Relaxed structures from a DFT study of interstitial O near the interface of amorphous SiO2 on amorphous InGaZnO4

They can include metastable forms and reference structures, such as a clean host or a free molecule. Learned potentials proposed many of the starting structures, and made any amorphous part.

A periodic cell (Ga20In20O151Si35Zn20, charge -2), relaxed in HSE06:
246
Lattice="11 0 0 0 11 0 0 0 26.3236" pbc="T T T"
O 6.886 4.546 0.011
O 7.633 9.95 0.123
Si 9.322 10.035 0.082
O 9.76 0.519 0.34
O 6.712 1.897 0.378
O 4.636 3.786 0.514
O 1.561 7.466 0.503
Zn 8.878 2.127 0.613
O 2.138 2.457 0.599
Zn 0.467 5.752 0.573
Ga 6.296 0.151 0.674
O 2.199 10.424 0.719
In 5.431 5.786 1.005
O 9.57 6.038 0.964
O 6.72 7.416 1.123
O 9.995 9.014 1.161
Zn 2.998 3.814 1.905
In 8.69 7.55 1.949
Ga 0.931 8.626 1.964
In 1.905 0.933 2.087
O 1.075 4.691 2.145
O 9.057 3.222 2.16
O 6.104 10.77 2.423
O 4.309 5.378 2.708
Zn 4.68 9.365 2.742
O 2.684 8.411 2.832
Ga 10.701 3.588 2.88
O 3.234 2.319 3.135
O 10.937 7.406 3.1
O 0.765 10.212 3.053
O 0.411 1.932 3.165
O 6.004 2.883 3.197
O 3.557 10.839 3.316
Zn 7.869 2.582 3.521
O 8.217 8.574 3.666
Zn 3.687 6.993 3.752
Zn 7.467 10.328 3.848
In 5.052 1.19 3.945
Ga 5.532 4.514 3.898
Zn 0.857 5.794 3.913
O 6.99 5.629 3.98
Ga 2.243 9.844 4.135
O 5.152 8.208 4.229
O 8.573 0.895 4.264
O 10.262 4.572 4.439
In 10.655 0.66 4.65
In 10.003 8.122 4.833
Ga 2.555 2.187 4.885
Zn 6.848 7.443 4.862
O 1.792 3.791 5.019
O 2.379 6.345 4.981
O 6.158 10.893 5.178
O 1.738 0.564 5.29
O 4.667 4.6 5.526
In 8.417 4.986 5.467
O 7.299 3.212 5.582
O 2.69 9.086 5.717
O 10.611 9.85 5.676
O 4.16 1.892 5.79
O 8.576 7.01 5.85
Zn 5.009 9.453 5.943
Ga 2.9 4.917 6.18
O 10.213 1.956 6.299
Zn 0.122 3.721 6.256
O 0.231 7.072 6.257
In 7.959 1.308 6.372
Ga 2.008 7.561 6.524
Ga 5.642 3.587 6.794
O 6.157 8.043 6.87
In 1.983 10.556 7.218
O 8.176 10.468 7.314
O 1.643 4.325 7.426
O 9.465 4.835 7.353
O 3.292 6.439 7.393
O 6.141 1.781 7.519
Zn 10.014 9.807 7.538
O 4.204 10.347 7.534
O 6.604 4.991 7.642
Ga 10.068 6.633 7.643
Ga 4.36 1.246 7.655
Ga 7.494 8.83 7.849
Zn 5.241 6.661 7.964
O 4.212 3.544 8.057
O 2.583 1.356 8.182
O 1.688 8.627 8.18
Zn 10.383 1.688 8.333
O 9.183 8.142 8.293
O 8.466 2.25 8.379
O 0.277 10.927 8.415
Ga 2.272 3.115 8.639
Ga 7.982 4.085 8.583
O 0.298 6.221 9.013
Ga 6.759 1.517 9.326
O 0.436 3.014 9.282
In 2.28 6.971 9.385
O 4.361 7.707 9.51
O 6.799 9.21 9.526
In 4.69 9.72 9.572
O 4.956 0.82 9.682
Ga 10.758 4.631 9.76
O 6.663 3.308 9.918
Zn 4.87 4.121 9.864
O 8.918 4.864 9.995
Zn 0.918 9.677 9.974
O 3.11 3.09 10.375
O 3.424 5.64 10.594
O 6.224 5.996 10.57
O 2.847 10.167 10.743
O 7.623 0.75 10.762
In 8.306 9.75 10.814
O 10.281 10.366 10.865
In 3.152 1.163 11.041
O 1.37 8.038 11.122
Ga 7.893 5.808 11.264
Ga 4.764 6.798 11.27
O 0.488 4.984 11.447
O 9.714 2.478 11.593
Zn 2.338 4.362 11.592
O 8.956 7.244 11.686
In 7.696 2.664 11.768
Ga 10.584 0.892 11.882
O 1.281 1.543 12.07
O 4.717 8.482 12.12
In 0.1 6.911 12.35
O 5.714 2.5 12.378
O 7.635 4.596 12.647
Zn 10.488 3.854 12.704
In 2.676 8.907 12.705
O 7.535 9.52 12.737
O 3.614 1.154 13.127
O 4.542 5.709 13.121
O 2.169 6.869 13.431
O 9.942 0.024 13.459
O 2.441 4.189 13.531
Zn 8.488 7.952 13.472
Ga 5.748 9.214 13.531
Si 5.128 1.557 13.584
O 5.935 0.146 13.72
Zn 7.923 0.215 13.697
O 10.184 5.526 13.713
O 10.368 8.371 13.731
O 1.376 10.071 13.814
In 5.959 4.261 13.896
Si 3.109 5.644 13.939
In 1.904 2.1 14.024
O 8.219 2.071 14.1
O 10.857 2.702 14.235
Si 10.837 9.849 14.182
O 6.746 7.842 14.452
O 4.109 9.218 14.56
O 5.148 2.573 14.812
Si 9.459 2.535 15.041
Si 9.745 5.445 15.255
O 6.336 5.378 15.523
O 3.402 5.68 15.538
O 9.086 4.014 15.617
O 8.678 6.635 15.57
Si 7.041 6.773 15.659
O 10.373 10.004 15.75
O 2.129 2.025 16.001
Si 4.075 9.699 16.107
O 0.07 5.649 16.152
O 9.736 1.531 16.284
O 5.395 10.6 16.341
O 2.766 10.528 16.538
O 7.917 10.745 16.568
Si 9.522 10.988 16.695
Si 3.608 5.139 17.043
O 4.419 3.766 17.098
O 6.652 7.441 17.079
O 4.215 8.478 17.145
Si 2.496 1.012 17.155
Si 6.527 0.194 17.292
O 6.338 1.795 17.425
Si 0.602 5.505 17.645
O 2.12 4.96 17.686
Si 4.984 2.537 17.945
Si 5.265 7.52 17.898
O 3.812 1.432 18.023
O 4.467 6.129 18.004
O 9.977 10.733 18.221
O 1.311 0.933 18.255
O 0.563 7.001 18.281
O 10.616 4.542 18.503
O 6.453 10.57 18.787
Si 10.962 0.698 19.067
O 10.115 2.054 19.303
O 5.365 3.081 19.43
O 5.737 8.095 19.351
O 2.595 8.126 19.605
Si 1.156 7.391 19.712
Si 10.359 3.569 19.759
Si 5.864 9.614 19.931
O 4.34 9.96 20.378
O 0.318 0.034 20.489
O 3.127 3.999 20.462
O 0.168 8.4 20.496
O 1.359 6.037 20.552
O 0.658 3.535 20.706
Si 4.708 3.822 20.681
O 9.103 4.088 20.658
O 5.282 5.326 20.874
Si 3.333 8.809 20.879
Si 1.783 4.591 21.098
Si 0.62 9.713 21.344
O 6.733 9.776 21.271
O 4.045 7.623 21.732
O 2.183 9.547 21.739
O 4.958 2.958 22.021
Si 5.024 6.383 22.067
Si 8.804 3.945 22.239
O 6.479 6.953 22.408
O 7.528 3.002 22.485
O 1.921 4.776 22.684
O 10.83 9.794 22.723
O 8.901 8.014 22.815
Si 6.77 10.338 22.805
O 6.089 0.804 22.92
O 8.525 5.393 22.944
Si 6.113 2.405 22.999
O 10.127 3.401 22.974
O 8.352 10.581 23.104
Si 7.858 6.855 23.2
O 4.389 5.541 23.318
Si 9.438 9.436 23.41
O 6.133 9.307 23.838
Si 2.945 5.032 23.891
O 5.808 2.911 24.502
Si 10.557 3.419 24.541
O 0.733 2.328 24.706
O 2.992 3.623 24.686
O 2.422 6.285 24.778
O 7.6 6.872 24.802
O 2.987 0.872 24.983
O 2.885 9.024 25.026
O 9.703 9.345 24.983
O 10.896 4.904 25.133
Si 2.24 2.309 25.325
O 9.141 3.151 25.317
In 8.71 5.239 25.661
Si 2.79 7.549 25.734
In 6.221 8.414 25.654
Si 3.206 10.45 25.796
Si 5.952 3.223 26.085
O 4.337 7.269 26.236
O 4.811 10.311 26.239

A periodic cell (Ga20In20O150Si35Zn20), relaxed in r2SCAN:
245
Lattice="11 0 0 0 11 0 0 0 26.3236" pbc="T T T"
O 6.884 4.582 0
O 4.766 10.333 0.041
Si 9.327 10.101 0.074
O 7.633 10.019 0.161
O 9.8 0.577 0.355
O 6.734 1.932 0.412
Zn 8.867 2.158 0.539
O 1.583 7.514 0.518
O 4.646 3.792 0.574
Zn 0.479 5.829 0.564
Ga 6.282 0.193 0.72
O 2.154 2.514 0.726
O 2.11 10.446 0.789
In 5.435 5.845 0.953
O 9.579 6.069 0.99
O 6.7 7.502 1.145
O 10.011 9.078 1.151
In 8.687 7.613 1.932
Ga 0.961 8.777 1.894
Zn 3.025 3.901 1.955
O 9.087 3.293 2.08
In 1.826 1.006 2.19
O 1.099 4.78 2.173
O 6.067 10.85 2.493
O 4.326 5.463 2.688
Zn 4.619 9.438 2.736
Ga 10.721 3.65 2.809
O 2.748 8.503 2.846
O 6.015 2.924 3.146
O 10.94 7.538 3.075
O 0.745 10.264 3.111
O 0.425 2.044 3.327
Zn 7.874 2.564 3.33
O 3.504 10.984 3.316
O 3.167 2.58 3.423
Zn 3.699 7.047 3.748
O 8.185 8.654 3.681
Ga 5.585 4.586 3.813
Zn 7.461 10.41 3.833
O 7.04 5.727 3.873
Zn 0.794 5.969 3.873
In 4.997 1.296 3.964
Ga 2.221 9.925 4.163
O 8.569 0.994 4.261
O 5.171 8.29 4.292
O 10.345 4.59 4.424
In 10.004 8.36 4.77
O 2.391 6.262 4.932
Zn 6.88 7.495 4.872
In 10.643 1.007 5.036
Ga 2.594 2.308 5.164
In 8.421 5.016 5.318
O 6.163 10.989 5.254
O 1.819 0.643 5.423
O 4.753 4.719 5.446
O 7.211 3.305 5.561
O 2.681 9.106 5.713
O 8.646 7.03 5.835
O 10.634 10.015 5.758
O 4.281 1.972 5.945
Zn 5.068 9.375 5.991
O 1.791 3.684 6.083
O 0.205 7.167 6.101
In 7.654 1.355 6.216
Zn 10.81 3.523 6.163
Ga 3.086 5.037 6.249
Ga 1.937 7.607 6.465
Ga 5.538 3.591 6.762
O 6.193 7.935 6.969
O 8.441 10.614 7.084
O 9.477 4.768 7.214
In 2.081 10.573 7.275
O 3.126 6.519 7.402
Ga 10.001 6.639 7.429
O 6.122 1.936 7.648
O 4.255 10.178 7.587
O 6.534 4.919 7.726
Zn 10.193 9.749 7.66
Ga 4.568 0.982 7.761
O 3.888 4.045 7.793
Zn 5.254 6.476 8.065
Zn 10.503 1.801 8.175
O 8.601 2.198 8.179
Ga 7.428 8.576 8.152
O 1.554 8.697 8.188
O 7.439 10.517 8.179
O 9.224 8.158 8.279
O 0.356 0.106 8.389
O 2.837 1.34 8.39
Ga 7.969 3.987 8.536
Ga 2.537 3.148 8.635
O 0.356 6.19 8.719
O 0.694 3.294 8.86
Ga 7.041 1.234 9.321
In 2.24 7.028 9.393
O 4.394 7.553 9.493
Ga 10.768 4.726 9.63
O 5.176 0.609 9.708
O 8.92 4.948 9.843
In 4.837 9.527 9.835
O 6.907 3.071 9.918
O 6.852 8.689 9.908
Zn 0.983 9.676 9.983
O 3.38 3.116 10.383
Zn 5.228 3.821 10.532
O 3.176 5.748 10.739
O 6.103 5.655 10.717
O 2.894 10.089 10.724
O 10.337 10.289 10.771
O 7.788 0.557 10.889
In 3.167 1.107 10.897
In 8.43 9.486 11.017
O 1.347 8.051 11.126
Ga 7.893 5.729 11.246
O 0.452 4.972 11.329
Ga 4.682 6.667 11.319
O 9.799 2.496 11.351
Zn 2.293 4.274 11.559
Ga 10.588 0.867 11.726
O 8.894 7.216 11.702
In 7.796 2.496 11.838
O 1.293 1.574 11.866
O 4.75 8.446 12.046
O 5.686 2.55 12.238
In 0.172 6.878 12.373
Zn 10.465 3.846 12.597
O 7.748 4.5 12.637
In 2.688 8.904 12.732
O 7.604 9.413 12.95
O 3.595 1.144 12.998
O 4.541 5.634 13.117
O 9.932 0.042 13.322
Si 5.104 1.547 13.449
O 2.179 6.853 13.44
O 5.92 0.139 13.517
O 2.383 4.148 13.492
Ga 5.759 9.153 13.522
Zn 8.515 7.795 13.61
O 10.243 5.501 13.672
O 10.404 8.39 13.653
O 1.373 10.176 13.741
Zn 7.906 0.146 13.784
In 1.865 1.999 13.926
In 6.029 4.238 13.912
Si 3.088 5.582 13.926
O 8.204 2.037 14.036
O 10.829 2.662 14.096
Si 10.829 9.89 14.089
O 6.586 7.675 14.425
O 4.085 9.213 14.493
O 5.176 2.523 14.706
Si 9.465 2.524 14.967
Si 9.762 5.431 15.208
O 8.649 6.629 15.424
O 9.085 4.002 15.528
O 3.396 5.632 15.515
O 6.38 5.248 15.603
O 10.34 10.029 15.649
Si 6.99 6.697 15.662
O 2.132 1.987 15.905
O 0.039 5.662 16.15
Si 4.066 9.684 16.061
O 9.745 1.541 16.214
O 5.39 10.603 16.222
O 7.895 10.772 16.442
O 2.747 10.493 16.494
Si 9.506 10.998 16.63
Si 3.583 5.101 17.033
Si 2.471 0.992 17.096
O 4.396 3.727 17.057
O 6.666 7.378 17.086
O 4.253 8.459 17.085
Si 6.505 0.183 17.219
O 6.311 1.78 17.387
Si 0.579 5.491 17.65
O 2.09 4.92 17.662
Si 4.957 2.514 17.935
Si 5.26 7.489 17.892
O 3.783 1.401 17.979
O 4.442 6.106 17.981
O 1.257 0.942 18.164
O 9.933 10.736 18.156
O 0.561 6.984 18.285
O 10.579 4.532 18.492
O 6.444 10.513 18.692
Si 10.927 0.698 19.016
O 10.075 2.05 19.274
O 5.72 8.072 19.341
O 5.341 3.071 19.415
O 2.593 8.105 19.596
Si 1.15 7.375 19.724
Si 10.335 3.558 19.759
Si 5.851 9.609 19.89
O 4.324 9.97 20.316
O 0.303 0.022 20.424
O 3.115 3.993 20.439
O 0.158 8.39 20.499
O 1.344 6.023 20.575
O 0.65 3.508 20.687
Si 4.698 3.842 20.666
O 9.099 4.091 20.681
O 5.256 5.357 20.85
Si 3.325 8.825 20.858
Si 1.772 4.566 21.1
O 6.711 9.802 21.237
Si 0.607 9.724 21.318
O 4.047 7.66 21.739
O 2.174 9.574 21.711
O 4.965 3.014 22.027
Si 5.014 6.405 22.06
Si 8.821 3.969 22.271
O 6.478 6.963 22.405
O 7.543 3.031 22.543
O 1.925 4.715 22.697
O 10.815 9.84 22.699
O 8.891 8.051 22.813
Si 6.745 10.375 22.773
O 6.062 0.839 22.889
Si 6.107 2.439 23.008
O 10.171 3.443 22.985
O 8.542 5.421 22.99
O 8.327 10.62 23.078
Si 7.854 6.888 23.205
O 4.38 5.563 23.321
Si 9.423 9.483 23.389
O 6.095 9.36 23.826
Si 2.932 5.066 23.898
O 5.776 2.908 24.527
Si 10.577 3.47 24.558
O 2.386 6.359 24.729
O 0.739 2.377 24.812
O 2.978 3.708 24.795
O 7.587 6.931 24.815
O 9.679 9.41 24.972
O 2.991 0.94 25.111
O 2.862 9.1 25.06
O 10.914 4.957 25.159
O 9.13 3.208 25.291
Si 2.245 2.382 25.43
In 6.216 8.476 25.641
In 8.716 5.296 25.652
Si 2.783 7.595 25.706
Si 3.165 10.494 25.882
Si 5.949 3.248 26.099
O 4.338 7.304 26.185

A periodic cell (Ga40In40O301Si70Zn40, charge +2), relaxed in HSE06:
491
Lattice="11 11 0 -11 11 0 0 0 26.3236" pbc="T T T"
O -4.137 4.562 0.02
O -6.295 10.336 0.036
O -4.143 15.575 -0.002
Si -1.727 10.104 0.116
Si 9.288 10.106 0.077
O 4.686 10.33 0.109
O -3.414 9.992 0.203
O 7.595 9.992 0.175
O -1.283 11.572 0.444
O 9.736 11.572 0.41
O -4.31 12.925 0.399
O 6.69 12.913 0.417
O 1.531 7.504 0.53
O -6.381 14.793 0.541
O 1.55 18.507 0.516
Zn 0.44 5.809 0.557
Zn -2.182 13.187 0.575
Zn 8.82 13.172 0.58
O 4.628 14.784 0.569
Zn 0.431 16.829 0.564
O 2.133 2.521 0.702
Ga -4.774 11.191 0.682
Ga 6.241 11.176 0.718
O -8.936 10.445 0.794
O 2.149 13.531 0.751
In -5.611 5.822 0.911
In 5.376 5.826 0.9
O 2.041 10.465 0.859
O -1.459 6.057 1.008
O -1.472 17.065 0.999
O -4.334 7.462 1.12
O 6.653 7.468 1.097
O -1.02 20.072 1.147
O -1.027 9.078 1.193
Zn 2.99 3.894 1.944
In -2.367 7.588 1.92
Ga 0.878 8.763 1.893
In -2.383 18.622 1.871
Ga 0.909 19.776 1.87
Zn 3.01 14.899 1.993
O -1.948 3.244 2.168
O 1.055 4.776 2.188
In -9.148 12.029 2.161
In 1.873 12.057 2.228
O -1.947 14.264 2.17
O 1.049 15.764 2.185
O -5.004 10.841 2.455
O 6.021 10.839 2.49
O 4.308 5.446 2.663
Zn -6.43 9.425 2.69
Zn 4.591 9.445 2.677
O 4.332 16.438 2.686
O -8.313 8.498 2.827
O 2.681 8.496 2.816
Ga -0.318 3.661 2.851
Ga -0.32 14.661 2.864
O -0.08 7.565 3.131
O -5.04 13.882 3.139
O -0.047 18.545 3.076
O 0.706 21.291 3.127
O 0.682 10.266 3.22
O 5.98 13.886 3.219
O 0.448 2.063 3.328
O -7.543 10.958 3.318
O 0.396 13.042 3.347
O 3.463 10.987 3.367
O -7.877 13.534 3.39
Zn -3.18 13.581 3.434
O 3.081 13.568 3.487
Zn 7.852 13.554 3.469
O 8.142 8.587 3.644
Zn 3.655 7.023 3.723
O -2.854 8.591 3.666
Zn -3.61 10.336 3.734
Zn 3.661 18.038 3.715
Zn 7.404 10.352 3.828
Ga -5.447 15.551 3.778
Ga 5.577 15.568 3.811
Zn 0.818 16.977 3.837
Zn 0.785 5.977 3.875
In -6.05 12.265 3.938
O -3.98 16.654 3.908
O -3.98 5.694 3.959
In 5.006 12.254 4.035
Ga 2.24 9.831 4.124
Ga -8.795 9.874 4.147
O 5.111 8.271 4.221
O -2.501 11.913 4.233
O 8.541 11.893 4.237
O -5.882 8.269 4.255
O -0.676 4.62 4.454
O -0.633 15.592 4.498
In -0.38 0.656 4.634
In -0.412 11.63 4.629
Zn 6.828 7.444 4.816
In -1.06 8.303 4.829
In -1.065 19.215 4.762
Zn -4.162 7.477 4.878
O 2.422 17.177 4.906
O 2.382 6.242 4.951
Ga -8.508 13.229 5.114
O -4.881 10.899 5.198
Ga 2.509 13.215 5.221
O 6.175 10.95 5.26
In -2.577 5.029 5.405
O -9.301 11.575 5.41
O -6.249 15.634 5.422
In -2.601 15.955 5.363
O 1.59 11.637 5.513
O -3.761 14.199 5.528
O 4.8 15.599 5.485
O 7.343 14.242 5.592
O -8.404 9.051 5.706
O 2.615 9.114 5.718
O -0.617 20.914 5.739
O -0.997 10.076 5.837
O -2.403 17.971 5.826
O -2.373 7.027 5.88
Zn 5.069 9.394 5.919
O 4.182 12.83 5.937
O -6.823 12.855 5.875
O 1.783 3.65 6.033
Zn -6.041 9.324 5.96
O 0.186 18.062 6.086
Zn -0.144 3.725 6.242
Ga 3.101 4.978 6.232
O 0.217 7.246 6.152
In -3.436 12.134 6.178
Ga 3.184 16.057 6.236
O -0.876 1.917 6.29
In 7.952 12.295 6.338
O -0.89 13.204 6.273
O 1.939 14.638 6.308
Zn 0.023 14.98 6.36
Ga 1.975 7.583 6.532
Ga 1.871 18.579 6.533
Ga -5.413 14.576 6.744
Ga 5.736 14.622 6.788
O -4.779 8.027 6.945
O 6.21 8.006 6.882
O -1.474 4.863 7.298
In 2.074 10.539 7.314
In -9.013 10.553 7.273
O -1.536 15.862 7.296
O 3.185 6.448 7.395
O 2.965 17.407 7.438
Ga -0.99 6.771 7.5
O -6.809 10.199 7.537
Ga -1.037 17.73 7.464
Zn 9.937 9.978 7.63
O 4.274 10.179 7.556
O 8.025 10.618 7.611
O -4.926 12.899 7.577
O -1.142 12.891 7.625
O 6.177 12.921 7.567
O 3.898 3.943 7.738
O -4.3 4.989 7.697
Ga -6.54 12.018 7.654
Ga 4.577 11.998 7.661
O -4.439 15.933 7.67
Zn -1.112 10.129 7.788
O -3.195 10.769 7.837
Ga 7.48 8.85 7.911
O -2.447 13.285 7.923
Zn 5.309 6.549 7.978
Ga -3.546 8.903 7.982
O 4.155 15.011 7.972
O -1.811 8.305 8.242
O 1.758 8.64 8.203
O -1.8 19.219 8.227
O 1.595 19.678 8.195
Zn -0.515 1.786 8.308
Zn -5.327 6.632 8.347
O 2.823 12.344 8.322
O -10.694 11.043 8.446
O -8.245 12.322 8.359
O 8.575 13.258 8.423
O 0.421 10.943 8.543
Ga 2.615 14.165 8.545
Ga -3.018 15.094 8.545
Ga 2.542 3.129 8.642
Ga -2.946 4.05 8.61
O 0.701 3.35 8.828
O 0.374 6.284 8.77
O 0.319 17.291 8.768
O 0.797 14.425 8.865
Ga -4.072 12.081 9.26
Ga 6.956 12.437 9.328
In 2.328 7.033 9.427
In 2.267 18.022 9.404
O 4.524 7.508 9.497
O -6.644 7.616 9.459
Zn 0.274 12.642 9.486
Ga -0.18 4.794 9.64
O -5.898 11.63 9.633
O 5.163 11.67 9.598
Ga -0.179 15.809 9.649
O -4.221 8.93 9.697
O 6.89 9.005 9.662
In 4.847 9.531 9.661
In -6.277 9.585 9.732
O -3.995 13.966 9.796
O -2.023 4.953 9.935
O 6.75 14.243 9.94
Zn 5.014 15.139 9.932
O -2.02 15.848 9.92
Zn 0.88 20.628 9.974
Zn 0.977 9.655 10.079
O -7.596 14.084 10.369
O 3.316 14.073 10.364
O -4.851 5.915 10.466
Zn -5.678 14.703 10.544
O 3.345 16.678 10.637
O 3.244 5.733 10.731
O -8.154 10.105 10.737
O -4.814 16.555 10.746
O 3.111 9.992 10.763
O 10.282 10.314 10.847
O -3.222 11.494 10.78
In 3.273 12.043 10.814
O -0.776 10.097 10.86
O 7.673 11.686 10.855
In -7.899 12.11 10.921
In -2.676 9.379 11.026
In 8.328 9.676 10.962
O 1.202 12.036 11.09
O 1.357 19.011 11.126
Ga -3.143 5.77 11.229
O 1.407 8.027 11.158
O 0.521 4.963 11.34
Ga 4.772 6.603 11.305
Ga -6.284 6.745 11.316
O -1.051 13.288 11.342
O 0.531 15.951 11.341
Ga -3.043 16.65 11.314
O -1.256 2.475 11.434
Zn 2.369 4.276 11.57
Zn 2.394 15.304 11.551
O -2.215 7.268 11.682
O -2.09 18.147 11.741
Ga -0.439 0.871 11.836
In -3.103 13.374 11.756
In 7.73 13.599 11.837
O 1.271 1.577 11.918
Ga -0.386 11.592 11.898
O -6.254 8.481 12.05
O 4.828 8.297 12.132
O -5.222 13.459 12.156
O 5.706 13.527 12.444
In 0.153 17.879 12.387
In 0.299 6.832 12.454
Zn -0.454 3.802 12.593
O -3.426 4.577 12.595
Zn -0.41 14.746 12.576
O -3.162 15.343 12.614
In 2.796 8.827 12.717
In -8.312 8.959 12.735
O 7.545 9.477 12.894
O 3.409 12.215 12.941
O -3.393 9.401 13.005
O -7.371 12.169 12.979
O 4.615 5.519 13.112
O 4.551 16.73 13.102
O 2.273 6.773 13.43
O 9.886 11.022 13.397
Si -5.84 12.525 13.396
O 2.431 4.096 13.501
Ga -5.23 9.132 13.545
O -0.977 10.887 13.489
O -5.049 11.12 13.531
Si 4.944 12.504 13.476
O 2.421 15.286 13.504
O 2.202 17.946 13.469
O -0.762 5.445 13.647
Zn -2.489 7.751 13.617
Ga 5.772 9.081 13.569
O 5.787 11.135 13.606
Zn -2.479 18.861 13.567
O -0.585 8.234 13.733
O -9.654 10.178 13.743
O -0.657 16.417 13.654
O -0.6 19.379 13.673
O 1.429 9.927 13.78
Zn 7.814 11.19 13.814
Si 3.175 5.508 13.934
O -2.543 12.941 13.929
In -4.858 15.2 13.9
In 5.886 15.196 13.869
In 1.899 1.989 13.966
Zn -3.08 11.086 13.953
O 0.125 13.515 14.005
Si 3.132 16.718 13.958
O -0.154 2.609 14.103
O 8.182 13.058 14.059
Si -0.186 20.877 14.13
Si -0.089 9.7 14.207
O -4.436 7.613 14.426
In 2.327 13.396 14.407
O 6.743 7.682 14.472
O -6.893 9.223 14.507
O 4.139 9.162 14.553
O -5.716 13.507 14.639
O 4.645 13.539 14.692
Si -1.274 13.385 14.878
Si -1.521 2.49 14.974
Si -1.22 5.392 15.196
Si -1.133 16.344 15.193
O -2.367 6.551 15.388
O -1.868 3.964 15.549
O -4.634 5.151 15.543
O 3.467 5.597 15.514
O -1.679 14.85 15.46
O 3.449 16.63 15.539
O -2.26 17.501 15.455
Si -4.017 6.602 15.628
O -4.546 16.218 15.577
Si -3.897 17.644 15.688
O -0.646 20.982 15.693
O -0.597 9.835 15.762
O -8.821 12.926 15.926
O 0.049 5.666 16.134
Si -6.875 9.664 16.084
Si 4.117 9.667 16.107
O -1.049 12.399 16.127
O 0.132 16.626 16.136
O -1.232 1.502 16.209
O -5.541 10.572 16.239
O 5.427 10.596 16.271
O 1.965 13.005 16.292
O -3.039 10.808 16.413
O -8.19 10.454 16.542
O 2.817 10.518 16.523
O 7.913 10.775 16.473
Si -1.407 10.915 16.645
Si 9.526 10.973 16.657
Si 3.619 5.086 17.04
O -4.29 7.258 17.072
O 6.729 7.32 17.099
O -6.665 8.417 17.071
O 4.315 8.446 17.125
Si -8.49 11.95 17.132
O -6.592 14.697 17.064
O 4.374 14.699 17.108
Si 3.618 16.108 17.078
Si -4.437 11.179 17.23
Si 6.534 11.184 17.264
Si 2.495 11.91 17.321
O -4.666 12.768 17.404
O 6.311 12.785 17.397
O 2.112 4.949 17.64
Si 0.592 5.501 17.637
O 2.126 15.962 17.691
Si 0.604 16.5 17.662
Si -5.668 7.456 17.896
Si 5.326 7.457 17.903
O 4.494 6.082 17.978
O -7.184 12.379 18.009
Si -6.021 13.499 17.955
Si 4.977 13.509 18
O 4.493 17.089 18.015
O 3.837 12.367 18.115
O -1.066 10.713 18.195
O 9.953 10.725 18.18
O -9.71 11.894 18.186
O 0.554 6.99 18.277
O 0.548 17.991 18.29
O 1.362 11.67 18.439
O -0.392 4.531 18.483
O -0.39 15.527 18.487
O -4.477 10.499 18.695
O 6.487 10.524 18.735
Si -0.051 0.689 19.03
Si -0.086 11.622 19.121
O -0.892 2.05 19.248
O -0.848 13.039 19.233
O -5.193 8.063 19.324
O 5.788 8.058 19.342
O -5.647 14.077 19.424
O 5.384 14.098 19.452
O 2.583 8.106 19.582
O 2.59 19.103 19.588
Si -0.654 3.556 19.744
Si 1.149 7.368 19.716
Si -0.629 14.543 19.745
Si 1.146 18.381 19.726
Si -5.1 9.596 19.883
Si 5.876 9.591 19.901
O -6.639 9.938 20.274
O 4.341 9.944 20.284
O 3.133 15.019 20.444
O 3.114 3.969 20.459
O 1.362 6.007 20.54
O 0.166 8.363 20.525
O -10.702 11.033 20.452
O 0.17 19.399 20.509
O 0.1 10.986 20.582
O 1.339 17.025 20.569
O 0.642 3.509 20.695
O -1.904 4.067 20.658
O 0.671 14.506 20.689
Si -6.303 14.831 20.676
Si 4.709 14.853 20.694
O -1.88 15.046 20.66
Si -7.665 8.828 20.837
Si 3.319 8.829 20.834
O 5.243 5.348 20.871
O 5.277 16.358 20.89
Si 1.769 4.561 21.094
Si 1.779 15.576 21.097
O -4.273 9.798 21.244
O 6.704 9.787 21.262
Si 0.621 20.73 21.329
Si 0.588 9.68 21.38
O -6.957 7.662 21.725
O 4.033 7.664 21.723
O -8.803 9.594 21.689
O 2.18 9.609 21.671
O -6.029 13.989 22.023
O 4.942 14.008 22.047
Si -5.997 6.414 22.079
Si 4.993 6.41 22.062
Si -2.2 3.956 22.243
Si -2.174 14.966 22.246
O -4.548 6.988 22.446
O 6.452 6.969 22.424
O -3.456 14.045 22.533
O 7.521 14.025 22.521
O 1.898 4.741 22.688
O 1.919 15.723 22.693
O -0.17 20.824 22.714
O -0.115 9.705 22.814
Si -4.205 10.375 22.772
Si 6.745 10.38 22.782
O -2.12 19.061 22.817
O -2.488 5.408 22.946
O -2.112 8.027 22.854
O -4.884 11.836 22.897
O 6.058 11.837 22.895
O -2.454 16.432 22.924
O -0.871 3.429 22.991
O -2.615 10.6 23.049
Si -4.878 13.434 22.997
Si 6.098 13.434 23.007
O -0.847 14.44 23.002
O 8.328 10.623 23.074
Si -3.156 6.865 23.205
Si -3.147 17.882 23.176
O 4.344 5.583 23.326
O 4.356 16.579 23.337
Si -1.561 9.446 23.429
Si 9.424 9.489 23.385
Si 2.898 5.077 23.891
O -4.85 9.387 23.854
O 6.087 9.389 23.853
Si 2.912 16.065 23.9
O -5.227 13.909 24.51
O 5.774 13.905 24.527
Si -0.468 3.464 24.558
Si -0.456 14.478 24.572
O 2.348 6.354 24.745
O 2.359 17.345 24.742
O 0.698 2.38 24.814
O 2.94 3.706 24.773
O -3.422 6.888 24.817
O 2.948 14.705 24.799
O -3.409 17.908 24.79
O 0.702 13.394 24.863
O -1.372 9.413 25.023
O -1.343 20.436 24.975
O -8.192 9.093 25.065
O 2.781 9.113 25.113
O -8.067 11.93 25.103
O -0.14 4.953 25.159
O 2.93 11.934 25.159
O -0.136 15.971 25.162
O -1.896 3.202 25.318
O -1.892 14.216 25.319
Si 2.208 2.384 25.406
Si 2.214 13.392 25.453
In -4.782 8.443 25.622
In 6.206 8.443 25.609
In -2.316 16.296 25.649
In -2.313 5.279 25.665
Si 2.73 7.594 25.718
Si 2.748 18.589 25.704
Si -7.889 10.489 25.873
Si 3.095 10.496 25.936
Si -5.073 14.244 26.078
Si 5.931 14.232 26.099
O -6.695 7.309 26.186
O 4.29 7.312 26.184
